Relaxed structures from a DFT study of MoOCl4 adsorbed on bare α-Al2O3(0001)

They can include metastable forms and reference structures, such as a clean host or a free molecule. Learned potentials proposed many of the starting structures, and made any amorphous part.

A slab (Al56Cl4MoO85), relaxed in r2SCAN+rVV10 with the first 35 atoms held:
146
Lattice="12.5758 0 0 -6.2879 10.891 0 0 0 28" pbc="T T F"
Al 0.001 0 5
Al 8.085 1.556 5
Al 3.594 3.112 5
Al -0.897 4.668 5
Al 7.187 6.224 5
Al 2.696 7.78 5
Al -1.796 9.335 5
O 11.002 0.59 5.137
O 1.299 1.069 5.137
O 3.871 1.453 5.137
O 6.511 2.146 5.137
O 9.383 2.625 5.137
O -0.621 3.009 5.137
O 2.019 3.702 5.137
O 4.892 4.181 5.137
O 7.464 4.565 5.137
O -2.472 5.258 5.137
O 0.401 5.737 5.137
O 2.972 6.121 5.137
O 5.612 6.814 5.137
O -4.091 7.293 5.137
O -1.519 7.677 5.137
O 1.121 8.369 5.137
O 3.994 8.848 5.137
O 6.565 9.233 5.137
O -3.37 9.925 5.137
O -0.498 10.404 5.137
O 2.074 10.789 5.137
Al 5.391 1.038 6.002
Al 0.899 2.594 6.002
Al 8.984 4.149 6.002
Al 4.492 5.705 6.002
Al 0.001 7.261 6.002
Al -4.49 8.817 6.002
Al 3.594 10.373 6.002
Al 2.694 0.515 6.285
Al 10.779 2.075 6.283
Al 6.292 3.632 6.273
Al 1.792 5.19 6.286
Al -2.692 6.742 6.281
Al 5.388 8.3 6.286
Al 0.899 9.853 6.285
O 4.268 0.069 7.298
O 6.788 0.554 7.271
O 9.598 0.925 7.271
O -0.216 1.615 7.293
O 2.298 2.107 7.286
O 5.094 2.485 7.268
O 7.872 3.174 7.26
O 10.394 3.675 7.28
O 0.606 4.04 7.288
O 3.378 4.73 7.284
O 5.885 5.227 7.279
O 8.709 5.615 7.256
O -1.109 6.289 7.281
O 1.399 6.781 7.282
O 4.198 7.157 7.283
O 6.974 7.855 7.273
O -3.088 8.348 7.288
O -0.288 8.708 7.279
O 2.479 9.391 7.286
O 4.995 9.893 7.291
O -4.78 10.274 7.292
Al 8.09 1.554 8.145
Al 3.593 3.105 8.117
Al 7.199 6.245 8.144
Al -0.894 4.681 8.196
Al 2.685 7.774 8.186
Al -1.789 9.329 8.181
Al 6.283 10.886 8.193
Al 5.38 1.011 8.613
Al 0.863 2.586 8.594
Al 9.027 4.147 8.581
Al 4.488 5.726 8.603
Al -0.01 7.256 8.589
Al -4.487 8.83 8.597
Al 3.59 10.365 8.591
O 6.658 2.046 9.413
O 9.184 2.507 9.433
O 2.166 3.605 9.448
O 7.504 4.824 9.36
O 5.799 6.715 9.449
O 8.353 0.096 9.46
O 11.165 0.475 9.496
O 1.118 0.989 9.512
O 3.905 1.687 9.549
O -0.639 3.213 9.506
O 4.711 4.021 9.468
O -2.285 5.154 9.464
O 0.209 5.645 9.493
O 2.966 6.323 9.472
O 8.301 7.215 9.483
O -1.512 7.876 9.498
O 1.281 8.245 9.493
O 3.803 8.742 9.494
O 6.578 9.442 9.5
O -3.198 9.83 9.503
O -0.692 10.278 9.458
Al 6.401 3.707 10.199
Al 2.725 0.515 10.532
Al 10.722 2.091 10.504
Al 1.77 5.205 10.483
Al -2.718 6.713 10.5
Al 5.377 8.273 10.495
Al 0.885 9.851 10.459
Al 3.478 3.147 10.637
Al 8.031 1.544 10.713
Al 7.176 6.219 10.734
Al 12.563 0.005 10.775
Al -0.97 4.644 10.802
Al 2.709 7.754 10.781
Al -1.806 9.341 10.758
O 7.587 3.091 11.442
O 6.016 5.036 11.457
O 6.92 0.451 11.566
O 9.547 1.14 11.619
O 2.499 2.035 11.637
O 10.421 3.574 11.647
O 0.6 4.235 11.627
O 3.234 4.609 11.591
O 8.668 5.746 11.596
O -1.314 6.19 11.645
O 1.565 6.66 11.642
O 4.223 7.296 11.638
O 6.774 7.722 11.64
O -2.932 8.225 11.63
O 2.286 9.292 11.622
O 5.15 9.775 11.635
O -0.425 1.531 11.652
Al -0.014 7.263 11.746
O -0.292 8.935 11.657
O -4.771 10.481 11.652
O -2.158 10.877 11.66
Al 0.89 2.581 11.808
Al -4.51 8.809 11.77
Al 3.573 10.376 11.77
Al 4.523 5.659 12.043
Al 8.825 4.105 12.101
Al 5.489 0.654 12.458
O 5.209 2.524 12.64
O 4.859 4.985 13.824
Mo 5.188 3.344 14.235
Cl 7.772 3.804 14.206
Cl 5.749 0.58 14.629
Cl 3.053 2.764 14.714
Cl 5.685 3.354 16.463

A slab (Al56Cl4MoO85), relaxed in r2SCAN+rVV10 with the first 35 atoms held:
146
Lattice="12.5758 0 0 -6.2879 10.891 0 0 0 28" pbc="T T F"
Al 0.001 0 5
Al 8.085 1.556 5
Al 3.594 3.112 5
Al -0.897 4.668 5
Al 7.187 6.224 5
Al 2.696 7.78 5
Al -1.796 9.335 5
O 11.002 0.59 5.137
O 1.299 1.069 5.137
O 3.871 1.453 5.137
O 6.511 2.146 5.137
O 9.383 2.625 5.137
O -0.621 3.009 5.137
O 2.019 3.702 5.137
O 4.892 4.181 5.137
O 7.464 4.565 5.137
O -2.472 5.258 5.137
O 0.401 5.737 5.137
O 2.972 6.121 5.137
O 5.612 6.814 5.137
O -4.091 7.293 5.137
O -1.519 7.677 5.137
O 1.121 8.369 5.137
O 3.994 8.848 5.137
O 6.565 9.233 5.137
O -3.37 9.925 5.137
O -0.498 10.404 5.137
O 2.074 10.789 5.137
Al 5.391 1.038 6.002
Al 0.899 2.594 6.002
Al 8.984 4.149 6.002
Al 4.492 5.705 6.002
Al 0.001 7.261 6.002
Al -4.49 8.817 6.002
Al 3.594 10.373 6.002
Al 2.691 0.521 6.283
Al 10.782 2.075 6.281
Al 6.287 3.633 6.287
Al 1.797 5.187 6.289
Al -2.697 6.737 6.28
Al 5.394 8.297 6.285
Al 0.901 9.855 6.275
O 4.287 0.067 7.274
O 6.791 0.559 7.288
O 9.601 0.941 7.268
O -0.214 1.617 7.282
O 2.298 2.118 7.281
O 5.101 2.495 7.285
O 7.869 3.18 7.275
O 10.385 3.67 7.28
O 0.61 4.041 7.276
O 3.376 4.734 7.294
O 5.889 5.231 7.296
O 8.692 5.595 7.279
O -1.115 6.289 7.286
O 1.404 6.787 7.289
O 4.205 7.158 7.293
O 6.965 7.837 7.286
O -3.091 8.325 7.266
O -0.284 8.711 7.265
O 2.482 9.399 7.28
O 4.995 9.897 7.279
O -4.786 10.266 7.273
Al -1.8 9.324 8.098
Al 0.007 0.001 8.184
Al 8.094 1.577 8.158
Al 3.586 3.112 8.186
Al -0.896 4.662 8.167
Al 7.19 6.218 8.194
Al 2.701 7.786 8.177
Al 5.383 1.055 8.603
Al 0.894 2.591 8.586
Al 8.976 4.155 8.589
Al 4.488 5.71 8.601
Al 0 7.239 8.612
Al -4.521 8.803 8.606
Al 3.633 10.374 8.565
O 8.406 0.14 9.414
O -3.204 9.84 9.382
O 11.175 0.479 9.48
O 1.11 0.974 9.481
O 3.865 1.667 9.462
O 6.693 2.04 9.464
O 9.191 2.539 9.483
O -0.613 3.205 9.484
O 2.178 3.586 9.495
O 4.7 4.089 9.501
O 7.47 4.766 9.498
O -2.3 5.146 9.468
O 0.213 5.611 9.455
O 2.958 6.339 9.497
O 5.774 6.711 9.518
O 8.296 7.176 9.457
O -1.48 7.906 9.492
O 1.269 8.28 9.47
O 3.785 8.768 9.498
O 6.546 9.444 9.47
O -0.666 10.247 9.469
Al 0.984 9.936 10.251
Al 2.676 0.52 10.463
Al 10.77 2.056 10.479
Al 6.275 3.626 10.501
Al 1.768 5.191 10.48
Al -2.683 6.733 10.47
Al 5.4 8.307 10.519
Al -1.93 9.352 10.593
Al -0.913 4.662 10.734
Al 8.046 1.566 10.755
Al 3.598 3.097 10.777
Al 7.197 6.262 10.793
Al 2.631 7.766 10.773
Al 6.296 10.86 10.779
O 6.893 0.377 11.516
O -2.918 8.23 11.501
O -2.174 10.826 11.526
O 9.562 1.112 11.611
O -0.404 1.509 11.627
O 2.465 1.991 11.634
O 5.112 2.64 11.638
O -2.031 3.546 11.613
O 3.179 4.642 11.628
O 6.059 5.128 11.641
O 8.714 5.806 11.636
O -1.297 6.183 11.592
O 1.484 6.698 11.633
O 4.175 7.378 11.645
O 2.184 9.317 11.572
O 5.129 9.785 11.644
O -4.749 10.429 11.601
O 7.668 3.066 11.653
O 0.598 4.26 11.652
O 6.848 7.801 11.669
Al 0.887 2.59 11.76
Al 8.971 4.142 11.766
Al 4.479 5.716 11.768
Al 3.538 10.342 11.771
Al 5.367 0.993 12.036
Al -4.404 8.828 12.132
Al -0.012 6.887 12.446
O -0.512 8.714 12.609
O 5.329 0.255 13.823
Cl -3.259 9.012 14.236
Mo -0.701 9.491 14.224
Cl -0.17 6.731 14.621
Cl 1.519 9.7 14.634
Cl -1.104 9.334 16.464

A slab (Al56Cl4MoO85), relaxed in r2SCAN+rVV10 with the first 35 atoms held:
146
Lattice="12.5758 0 0 -6.2879 10.891 0 0 0 28" pbc="T T F"
Al 0.001 0 5
Al 8.085 1.556 5
Al 3.594 3.112 5
Al -0.897 4.668 5
Al 7.187 6.224 5
Al 2.696 7.78 5
Al -1.796 9.335 5
O 11.002 0.59 5.137
O 1.299 1.069 5.137
O 3.871 1.453 5.137
O 6.511 2.146 5.137
O 9.383 2.625 5.137
O -0.621 3.009 5.137
O 2.019 3.702 5.137
O 4.892 4.181 5.137
O 7.464 4.565 5.137
O -2.472 5.258 5.137
O 0.401 5.737 5.137
O 2.972 6.121 5.137
O 5.612 6.814 5.137
O -4.091 7.293 5.137
O -1.519 7.677 5.137
O 1.121 8.369 5.137
O 3.994 8.848 5.137
O 6.565 9.233 5.137
O -3.37 9.925 5.137
O -0.498 10.404 5.137
O 2.074 10.789 5.137
Al 5.391 1.038 6.002
Al 0.899 2.594 6.002
Al 8.984 4.149 6.002
Al 4.492 5.705 6.002
Al 0.001 7.261 6.002
Al -4.49 8.817 6.002
Al 3.594 10.373 6.002
Al 2.696 0.518 6.281
Al 10.779 2.076 6.285
Al 6.292 3.631 6.281
Al 1.795 5.189 6.283
Al -2.695 6.741 6.283
Al 5.39 8.297 6.283
Al 0.9 9.855 6.284
O 4.28 0.066 7.28
O 6.793 0.556 7.284
O 9.595 0.931 7.284
O -0.21 1.616 7.287
O 2.298 2.118 7.285
O 5.105 2.49 7.277
O 7.875 3.173 7.273
O 10.386 3.673 7.275
O 0.617 4.047 7.287
O 3.369 4.733 7.279
O 5.891 5.23 7.272
O 8.696 5.597 7.269
O -1.111 6.287 7.283
O 1.401 6.787 7.285
O 4.197 7.158 7.282
O 6.967 7.848 7.282
O -3.088 8.341 7.278
O -0.283 8.716 7.283
O 2.481 9.398 7.286
O 4.997 9.888 7.283
O -4.778 10.269 7.283
Al 8.088 1.561 8.177
Al 3.598 3.12 8.154
Al -0.901 4.668 8.177
Al 7.188 6.221 8.164
Al 2.691 7.782 8.183
Al -1.79 9.336 8.16
Al 6.284 10.882 8.166
Al 5.41 1.041 8.597
Al 0.889 2.602 8.601
Al 8.988 4.148 8.581
Al 4.488 5.716 8.582
Al 0 7.26 8.591
Al -4.49 8.796 8.604
Al 3.589 10.373 8.591
O 4.697 4.092 9.446
O 8.298 7.166 9.435
O -3.185 9.827 9.45
O 8.363 0.103 9.489
O 11.188 0.471 9.466
O 1.138 0.956 9.48
O 3.866 1.67 9.451
O 6.707 2.04 9.45
O 9.207 2.53 9.476
O -0.624 3.227 9.455
O 2.196 3.555 9.519
O 7.473 4.766 9.461
O -2.302 5.146 9.479
O 0.219 5.643 9.485
O 2.978 6.324 9.489
O 5.781 6.707 9.46
O -1.521 7.886 9.469
O 1.292 8.263 9.486
O 3.817 8.76 9.49
O 6.613 9.469 9.516
O -0.711 10.318 9.501
Al 2.719 0.515 10.295
Al 6.3 3.635 10.435
Al 10.794 2.075 10.46
Al 1.79 5.178 10.495
Al -2.723 6.749 10.47
Al 5.408 8.298 10.483
Al 0.879 9.87 10.497
Al 3.611 3.119 10.73
Al 7.188 6.232 10.734
Al -1.827 9.307 10.74
Al 0.028 0.008 10.755
Al 8.081 1.552 10.761
Al -0.895 4.666 10.755
Al 2.691 7.786 10.766
O 5.135 2.704 11.517
O 4.084 0.037 11.62
O 6.932 0.47 11.646
O 9.617 1.133 11.613
O -0.358 1.538 11.551
O 7.687 3.08 11.62
O -2.009 3.555 11.628
O 0.627 4.233 11.616
O 3.199 4.615 11.637
O 6.063 5.118 11.593
O 8.697 5.804 11.619
O -1.309 6.201 11.618
O 1.57 6.673 11.634
O 4.214 7.367 11.628
O 6.793 7.751 11.571
O -3.013 8.25 11.557
O -0.301 8.918 11.607
O 2.297 9.317 11.632
O 5.209 9.8 11.636
O 2.487 1.922 11.725
Al 8.989 4.147 11.768
Al 4.492 5.705 11.775
Al -0.007 7.262 11.782
Al 3.617 10.368 11.78
O -4.597 10.509 11.778
Al 5.428 1.133 12.074
Al 0.862 2.612 12.06
Al -4.546 8.732 12.199
Mo 2.932 0.484 13.424
O 4.381 1.427 13.611
Cl -2.067 9.49 14.018
Cl 1.096 2 14.17
Cl -5.119 9.304 14.246
Cl 2.906 0.546 15.827

A slab (Al56Cl4MoO85), relaxed in r2SCAN+rVV10 with the first 35 atoms held:
146
Lattice="12.5758 0 0 -6.2879 10.891 0 0 0 28" pbc="T T F"
Al 0.001 0 5
Al 8.085 1.556 5
Al 3.594 3.112 5
Al -0.897 4.668 5
Al 7.187 6.224 5
Al 2.696 7.78 5
Al -1.796 9.335 5
O 11.002 0.59 5.137
O 1.299 1.069 5.137
O 3.871 1.453 5.137
O 6.511 2.146 5.137
O 9.383 2.625 5.137
O -0.621 3.009 5.137
O 2.019 3.702 5.137
O 4.892 4.181 5.137
O 7.464 4.565 5.137
O -2.472 5.258 5.137
O 0.401 5.737 5.137
O 2.972 6.121 5.137
O 5.612 6.814 5.137
O -4.091 7.293 5.137
O -1.519 7.677 5.137
O 1.121 8.369 5.137
O 3.994 8.848 5.137
O 6.565 9.233 5.137
O -3.37 9.925 5.137
O -0.498 10.404 5.137
O 2.074 10.789 5.137
Al 5.391 1.038 6.002
Al 0.899 2.594 6.002
Al 8.984 4.149 6.002
Al 4.492 5.705 6.002
Al 0.001 7.261 6.002
Al -4.49 8.817 6.002
Al 3.594 10.373 6.002
Al 2.694 0.514 6.276
Al 10.78 2.075 6.286
Al 6.294 3.634 6.284
Al 1.794 5.191 6.284
Al -2.696 6.742 6.281
Al 5.392 8.299 6.283
Al 0.901 9.855 6.285
O 4.281 0.073 7.282
O 6.794 0.566 7.284
O 9.591 0.939 7.286
O -0.214 1.623 7.279
O 2.3 2.125 7.275
O 5.101 2.489 7.287
O 7.869 3.175 7.282
O 10.383 3.674 7.278
O 0.623 4.048 7.297
O 3.371 4.736 7.287
O 5.891 5.233 7.284
O 8.696 5.594 7.277
O -1.107 6.282 7.284
O 1.407 6.785 7.289
O 4.201 7.16 7.289
O 6.968 7.835 7.277
O -3.084 8.325 7.257
O -0.278 8.708 7.274
O 2.478 9.402 7.288
O 4.986 9.898 7.272
O -4.779 10.27 7.264
Al 3.588 3.115 8.12
Al 8.085 1.565 8.181
Al -0.904 4.666 8.174
Al 7.195 6.216 8.191
Al 2.694 7.789 8.189
Al -1.786 9.316 8.151
Al 6.286 10.884 8.157
Al 5.403 1.032 8.601
Al 0.885 2.608 8.615
Al 8.985 4.162 8.586
Al 4.503 5.74 8.589
Al 0.007 7.256 8.592
Al -4.511 8.78 8.59
Al 3.595 10.379 8.59
O 1.142 0.992 9.445
O 4.735 4.1 9.446
O 8.302 7.172 9.447
O 6.567 9.469 9.436
O -3.165 9.769 9.367
O 8.369 0.118 9.487
O 11.183 0.496 9.467
O 3.82 1.688 9.488
O 6.682 2.05 9.479
O 9.198 2.55 9.493
O -0.63 3.237 9.461
O 7.48 4.772 9.486
O -2.302 5.151 9.494
O 0.229 5.639 9.489
O 2.99 6.32 9.504
O 5.793 6.719 9.492
O -1.493 7.88 9.481
O 1.294 8.258 9.494
O 3.813 8.764 9.492
O -0.681 10.302 9.459
O 2.204 3.56 9.552
Al 2.696 0.367 10.239
Al 10.791 2.081 10.452
Al 6.323 3.651 10.479
Al 1.783 5.181 10.517
Al -2.717 6.79 10.502
Al 5.441 8.333 10.505
Al 0.884 9.875 10.485
Al 3.683 3.21 10.636
Al 0.039 0.028 10.743
Al -0.897 4.691 10.74
Al 8.071 1.56 10.771
Al 7.202 6.296 10.792
Al 2.707 7.795 10.77
Al -1.813 9.345 10.751
O 4.047 0.062 11.489
O -4.699 10.528 11.5
O 6.927 0.474 11.627
O 9.608 1.155 11.621
O -0.376 1.548 11.587
O 5.056 2.688 11.617
O 7.684 3.092 11.639
O 0.615 4.242 11.635
O 3.209 4.611 11.64
O 6.064 5.138 11.619
O 8.712 5.816 11.635
O -1.295 6.212 11.624
O 1.575 6.682 11.642
O 4.227 7.385 11.646
O 6.856 7.842 11.61
O -2.97 8.287 11.577
O -0.296 8.953 11.64
O 2.295 9.326 11.629
O 5.192 9.825 11.62
O -1.983 3.565 11.659
Al 9 4.158 11.739
Al 4.492 5.728 11.806
Al -0.004 7.29 11.768
Al 3.607 10.386 11.762
Al 5.36 1.04 11.971
Al -4.471 8.924 12.211
Al 0.508 2.732 12.395
O 2.237 2.104 12.747
Cl 4.83 0.921 14.313
Cl -4.404 9.376 14.334
Mo 2.821 2.13 14.435
Cl 0.353 2.807 14.631
O 3.426 3.65 14.677
Cl 2.376 1.32 16.498
